Relaxed structures: Pm-3m KMnF3(111) on 4H SiC(10-10)

2 cells of KMnF3(111) on 2 of SiC(10-10), with [1-10] along [1-210]; the film is strained by +4.7% and −1.1% in the plane and −1.0% along its normal. The learned potential PET-MAD placed the film on the substrate, for up to three pairs of terminations. DFT then relaxed up to 6 Å on each side of the interface, with the rest of the substrate held and the rest of the film rigid, and the same atoms of each slab alone.

The strained slab of Pm-3m KMnF3(111) alone (48 F, 16 K and 16 Mn atoms), relaxed in r2SCAN+rVV10:
80
Lattice="6.1479 0 0 0 10.0628 0 0 0 32" pbc="T T F"
F 5.873 6.394 6.389
F 2.163 10.058 6.356
K 1.936 7.615 6.804
Mn 2.379 0.737 8.073
Mn 5.374 5.813 8.116
F 3.601 6.354 8.87
F 0.951 1.677 9.143
F 3.767 1.758 9.05
F 0.845 6.492 9.11
F 2.386 9.078 9.115
F 5.468 4.136 9.162
K 2.275 4.019 9.383
Mn 5.42 2.313 10.228
Mn 2.349 7.405 10.299
F 3.909 3.204 11.44
K 2.348 0.607 11.541
F 5.37 0.728 11.518
F 0.784 3.178 11.488
F 2.335 5.673 11.453
F 3.881 8.074 11.52
K 5.453 5.677 11.591
F 0.898 8.159 11.568
Mn 5.426 9.029 12.576
Mn 2.351 3.995 12.651
F 2.352 2.31 13.804
K 5.426 2.31 13.804
F 0.815 4.826 13.804
F 3.889 4.826 13.804
K 2.352 7.342 13.804
F 5.426 7.342 13.804
F 0.815 9.857 13.804
F 3.889 9.857 13.804
Mn 2.352 0.633 14.99
Mn 5.426 5.665 14.99
F 0.815 1.472 16.177
F 3.889 1.472 16.177
K 2.352 3.987 16.177
F 5.426 3.987 16.177
F 0.815 6.503 16.177
F 3.889 6.503 16.177
F 2.352 9.019 16.177
K 5.426 9.019 16.177
Mn 5.426 2.31 17.363
Mn 2.352 7.342 17.363
K 2.352 0.633 18.55
F 5.426 0.633 18.55
F 0.815 3.149 18.55
F 3.889 3.149 18.55
F 2.352 5.665 18.55
K 5.426 5.665 18.55
F 0.815 8.18 18.55
F 3.889 8.18 18.55
Mn 2.352 3.987 19.736
Mn 5.426 9.019 19.736
K 5.428 2.266 20.748
K 2.354 7.297 20.747
F 0.813 4.855 20.762
F 3.884 4.864 20.763
F 0.81 9.896 20.764
F 3.887 9.886 20.76
F 2.345 2.337 20.908
F 5.423 7.369 20.908
Mn 2.354 0.616 21.902
Mn 5.428 5.648 21.903
F 5.399 3.957 22.893
F 2.329 8.988 22.891
F 0.74 1.296 23.133
F 3.957 1.293 23.106
F 0.888 6.323 23.111
F 3.819 6.33 23.13
K 2.37 3.907 23.201
K 5.437 8.94 23.2
Mn 5.436 2.412 24.121
Mn 2.36 7.444 24.12
F 0.748 3.041 25.188
F 3.971 2.958 25.209
F 0.895 8.002 25.205
F 3.818 8.064 25.19
K 2.363 0.77 25.271
K 5.441 5.806 25.27

The interface (56 C, 48 F, 16 K, 16 Mn and 56 Si atoms), relaxed in r2SCAN+rVV10:
192
Lattice="6.1479 0 0 0 10.0628 0 0 0 51.2" pbc="T T F"
C 1.536 0.694 6.735
C 4.61 0.694 6.735
Si 1.536 2.399 6.797
Si 4.61 2.399 6.797
Si 3.072 9.985 7.344
Si 6.146 9.985 7.344
C 3.072 3.258 7.354
C 6.146 3.258 7.354
C 3.071 8.194 7.581
C 6.146 8.194 7.581
Si 3.072 5.066 7.65
Si 6.146 5.066 7.65
Si 1.535 7.62 8.316
Si 4.609 7.62 8.316
C 1.536 5.689 8.388
C 4.61 5.689 8.388
C 3.073 0.627 9.262
C 6.147 0.627 9.262
Si 0 2.467 9.297
Si 3.074 2.467 9.297
Si 1.536 0.002 10.132
Si 4.61 0.002 10.132
C 1.536 3.169 10.12
C 4.61 3.169 10.12
Si 1.537 5.047 10.192
Si 4.611 5.047 10.192
C 1.536 8.179 10.169
C 4.61 8.179 10.169
C 3.073 5.664 11.037
C 6.147 5.664 11.037
Si 0 7.579 11.031
Si 3.074 7.579 11.031
C 1.537 0.625 11.926
C 4.611 0.625 11.926
Si 1.537 2.516 11.926
Si 4.611 2.516 11.926
Si 0 0.001 12.814
Si 3.074 0.001 12.814
C 0 3.147 12.814
C 3.074 3.147 12.814
Si 0 5.033 12.814
Si 3.074 5.033 12.814
C 0 8.178 12.814
C 3.074 8.178 12.814
C 1.537 5.656 13.701
C 4.611 5.656 13.701
Si 1.537 7.548 13.701
Si 4.611 7.548 13.701
C 0 0.625 14.588
C 3.074 0.625 14.588
Si 0 2.516 14.588
Si 3.074 2.516 14.588
Si 1.537 0.001 15.476
Si 4.611 0.001 15.476
C 1.537 3.147 15.476
C 4.611 3.147 15.476
Si 1.537 5.033 15.476
Si 4.611 5.033 15.476
C 1.537 8.178 15.476
C 4.611 8.178 15.476
C 0 5.656 16.363
C 3.074 5.656 16.363
Si 0 7.548 16.363
Si 3.074 7.548 16.363
C 1.537 0.625 17.251
C 4.611 0.625 17.251
Si 1.537 2.516 17.251
Si 4.611 2.516 17.251
Si 0 0.001 18.138
Si 3.074 0.001 18.138
C 0 3.147 18.138
C 3.074 3.147 18.138
Si 0 5.033 18.138
Si 3.074 5.033 18.138
C 0 8.178 18.138
C 3.074 8.178 18.138
C 1.537 5.656 19.025
C 4.611 5.656 19.025
Si 1.537 7.548 19.025
Si 4.611 7.548 19.025
C -0.001 0.637 19.912
C 3.073 0.632 19.906
Si 0 2.542 19.924
Si 3.074 2.539 19.921
Si 1.535 0.005 20.764
Si 4.612 0.005 20.764
C 1.535 3.148 20.798
C 4.613 3.148 20.798
Si 1.533 5.037 20.818
Si 4.617 5.036 20.818
C 1.534 8.19 20.822
C 4.615 8.19 20.822
C 0.001 5.649 21.709
C 3.075 5.663 21.688
Si 0 7.521 21.711
Si 3.074 7.521 21.674
C 1.537 0.658 22.561
C 4.609 0.658 22.561
Si 1.582 2.569 22.633
Si 4.566 2.569 22.633
Si 3.073 10.03 23.215
C 0 3.189 23.337
Si 6.147 0.035 23.385
C 3.074 3.163 23.447
Si 3.074 5.022 23.524
C 3.073 8.229 23.542
Si 0 5.043 23.6
C 0 8.226 23.557
C 1.55 5.686 24.343
C 4.598 5.686 24.343
Si 1.537 7.441 24.281
Si 4.61 7.441 24.281
F 1.617 8.142 25.921
F 4.531 8.143 25.921
K 3.073 3.904 26.257
K 0.003 0.038 26.559
F 1.529 1.984 26.892
F 4.633 1.994 26.864
Mn 3.074 8.188 27.443
Mn 0.003 3.033 27.582
F 1.44 4.183 28.627
F 4.697 4.177 28.626
K 6.141 6.461 28.576
F 1.567 9.053 28.563
F 4.583 9.052 28.561
F 3.077 6.606 28.657
K 3.096 1.419 28.817
F 6.126 1.614 29.121
Mn 3.073 4.83 29.781
Mn 0.002 9.82 29.886
F 0.003 8.047 30.893
F 3.075 3.093 30.961
F 1.569 0.437 31.111
F 4.58 0.427 31.118
K 0 3.23 31.096
F 1.575 5.619 31.058
F 4.575 5.621 31.057
K 3.073 8.118 31.07
Mn 3.074 1.422 32.202
Mn 0 6.453 32.202
F 1.537 2.26 33.389
F 4.611 2.26 33.389
F 0 4.776 33.389
K 3.074 4.776 33.389
F 1.537 7.292 33.389
F 4.611 7.292 33.389
K 0 9.807 33.389
F 3.074 9.807 33.389
Mn 0 3.099 34.575
Mn 3.074 8.13 34.575
F 0 1.422 35.762
K 3.074 1.422 35.762
F 1.537 3.937 35.762
F 4.611 3.937 35.762
K 0 6.453 35.762
F 3.074 6.453 35.762
F 1.537 8.969 35.762
F 4.611 8.969 35.762
Mn 3.074 4.776 36.948
Mn 0 9.807 36.948
F 1.537 0.583 38.135
F 4.611 0.583 38.135
K 0 3.099 38.135
F 3.074 3.099 38.135
F 1.537 5.614 38.135
F 4.611 5.614 38.135
F 0 8.13 38.135
K 3.074 8.13 38.135
Mn 3.074 1.422 39.321
Mn 0 6.453 39.321
F 6.147 4.724 40.283
K 3.076 4.816 40.27
K 0.001 9.848 40.269
F 3.075 9.755 40.282
F 1.528 2.208 40.462
F 4.618 2.211 40.461
F 1.544 7.243 40.461
F 4.602 7.24 40.462
Mn 6.146 3.116 41.538
Mn 3.072 8.148 41.538
F 1.484 4.119 42.469
F 4.662 4.128 42.467
F 4.559 9.15 42.469
F 1.59 9.162 42.467
K 3.074 1.512 42.737
K 6.146 6.541 42.736
F 6.139 1.434 42.812
F 3.066 6.465 42.811
Mn 3.072 4.699 43.509
Mn 6.147 9.729 43.509
F 3.076 3.374 44.73
F 0.001 8.404 44.728

The strained slab of Pm-3m KMnF3(111) alone (48 F, 16 K and 16 Mn atoms), relaxed in r2SCAN+rVV10:
80
Lattice="6.1479 0 0 0 10.0628 0 0 0 32" pbc="T T F"
K 3.233 4.554 6.725
K 0.255 0.099 6.796
F 1.533 7.896 6.838
F 4.811 2.413 6.876
F 1.618 2.392 6.977
F 4.394 6.875 7.082
Mn 3.142 8.162 7.937
Mn 0.092 3.23 7.98
F 4.729 9.289 8.761
F 1.535 4.414 8.867
K 0.103 6.744 8.92
K 3.244 1.619 9.013
F 4.682 4.268 9.002
F 1.743 9.447 9.064
F 0.039 1.748 9.36
F 2.869 6.843 9.458
Mn 0.047 9.961 10.241
Mn 3.08 4.97 10.255
F 3.045 3.151 11.266
F 6.144 8.18 11.268
F 4.567 0.604 11.417
K 0.01 3.283 11.505
F 1.524 5.589 11.543
F 4.58 5.667 11.524
K 3.038 8.328 11.534
F 1.454 0.636 11.603
Mn 3.07 1.551 12.597
Mn 6.144 6.582 12.597
F 1.533 2.39 13.783
F 4.606 2.39 13.783
K 3.07 4.905 13.783
F 6.144 4.905 13.783
F 1.533 7.421 13.783
F 4.606 7.421 13.783
F 3.07 9.937 13.783
K 6.144 9.937 13.783
Mn 6.144 3.228 14.97
Mn 3.07 8.26 14.97
K 3.07 1.551 16.156
F 6.144 1.551 16.156
F 1.533 4.067 16.156
F 4.606 4.067 16.156
F 3.07 6.582 16.156
K 6.144 6.582 16.156
F 1.533 9.098 16.156
F 4.606 9.098 16.156
Mn 3.07 4.905 17.343
Mn 6.144 9.937 17.343
F 1.533 0.713 18.529
F 4.606 0.713 18.529
F 3.07 3.228 18.529
K 6.144 3.228 18.529
F 1.533 5.744 18.529
F 4.606 5.744 18.529
K 3.07 8.26 18.529
F 6.144 8.26 18.529
Mn 3.07 1.551 19.716
Mn 6.144 6.582 19.716
K 3.072 4.945 20.664
F 6.143 4.853 20.677
F 3.071 9.884 20.677
K 6.144 9.977 20.664
F 1.524 2.338 20.857
F 4.614 2.341 20.855
F 1.539 7.372 20.856
F 4.598 7.369 20.856
Mn 6.141 3.245 21.933
Mn 3.068 8.277 21.933
F 1.48 4.249 22.864
F 4.657 4.257 22.862
F 1.586 9.291 22.862
F 4.555 9.279 22.863
K 3.07 1.641 23.132
K 6.141 6.671 23.131
F 6.134 1.563 23.207
F 3.062 6.594 23.206
Mn 3.068 4.828 23.904
Mn 6.143 9.859 23.904
F 3.072 3.503 25.125
F 6.145 8.533 25.123
